Relaxed surfaces of GaAlN2 (I-42d)

Miller indices refer to the conventional cell with roughly a = 4.4 Å, c = 8.9 Å. A slab's termination, or an adsorbate's site, needn't be the most stable one. Unless it was free, the lattice is the bulk crystal's, which may come from another functional.

A (110) slab (8 Al, 8 Ga and 16 N atoms), relaxed in r2SCAN:
32
Lattice="5.4308 0 0 -1.8145 5.1187 0 0 0 24.9864" pbc="T T F"
N 1.871 4.475 6.968
N 0.016 1.865 7.05
Al 5.294 0.096 7.208
Ga 1.653 2.671 7.206
Al -0.896 2.548 8.524
N -0.901 4.428 8.52
Ga 0.914 5.112 8.53
N 2.762 1.929 8.61
N 0.032 1.946 10.096
Al 1.824 2.546 10.158
N 1.8 4.434 10.18
Ga -1.801 5.111 10.155
N 2.709 1.873 11.675
Ga -0.889 2.546 11.702
N -0.868 4.499 11.748
Al 0.92 5.105 11.705
N 1.848 4.499 13.239
N -0.006 1.873 13.312
Ga 1.826 2.546 13.284
Al -1.795 5.105 13.281
Al -0.892 2.546 14.829
N -0.915 4.434 14.806
Ga 0.915 5.111 14.832
N 2.747 1.946 14.89
N 0.046 1.929 16.377
Al 1.819 2.548 16.462
N 1.815 4.428 16.466
Ga -1.802 5.112 16.456
Al 2.579 0.096 17.779
Ga 4.369 2.671 17.78
N 2.732 1.865 17.936
N -0.844 4.475 18.018

A (102) slab (14 Al, 14 Ga and 28 N atoms), relaxed in r2SCAN:
56
Lattice="4.4316 0 0 0 12.54 0 0 0 23.4238" pbc="T T F"
N 3.386 1.606 6.966
N 3.438 4.707 7.006
N 3.319 10.969 7.015
N 3.367 7.801 7.056
Ga 4.246 0.002 7.196
Al 4.264 3.143 7.204
Al 4.265 6.27 7.218
Ga 4.25 9.398 7.214
Ga 2.236 1.564 8.529
Ga 2.239 4.705 8.523
N 1.148 6.308 8.53
Al 2.232 7.842 8.53
Al 2.228 10.973 8.533
N 1.097 3.134 8.566
N 1.195 9.407 8.568
N 1.142 12.505 8.603
N 3.402 1.57 10.141
N 3.284 7.84 10.141
N 3.338 11.017 10.1
Al 0.022 0.002 10.154
Al 0.025 3.136 10.154
N 3.346 4.664 10.179
Ga 0.019 6.273 10.158
Ga 0.016 9.409 10.158
N 1.08 0.004 11.712
Ga 2.247 1.57 11.71
N 1.135 3.177 11.673
Al 2.243 4.705 11.71
N 1.19 6.274 11.712
Al 2.243 7.843 11.714
Ga 2.247 10.978 11.714
N 1.135 9.371 11.75
N 3.346 7.885 13.245
Al 0.022 0.006 13.27
N 3.338 1.532 13.324
Ga 0.016 3.139 13.265
N 3.284 4.708 13.283
Ga 0.019 6.275 13.266
Al 0.025 9.412 13.27
N 3.402 10.978 13.283
N 1.142 0.044 14.821
Al 2.228 1.575 14.891
N 1.195 3.141 14.856
Al 2.232 4.706 14.893
N 1.148 6.24 14.894
Ga 2.239 7.843 14.901
N 1.097 9.414 14.857
Ga 2.236 10.985 14.895
Ga 4.246 0.006 16.228
Ga 4.25 3.15 16.21
Al 4.265 6.278 16.206
Al 4.264 9.405 16.22
N 3.319 1.579 16.409
N 3.367 4.747 16.368
N 3.438 7.841 16.418
N 3.386 10.942 16.458
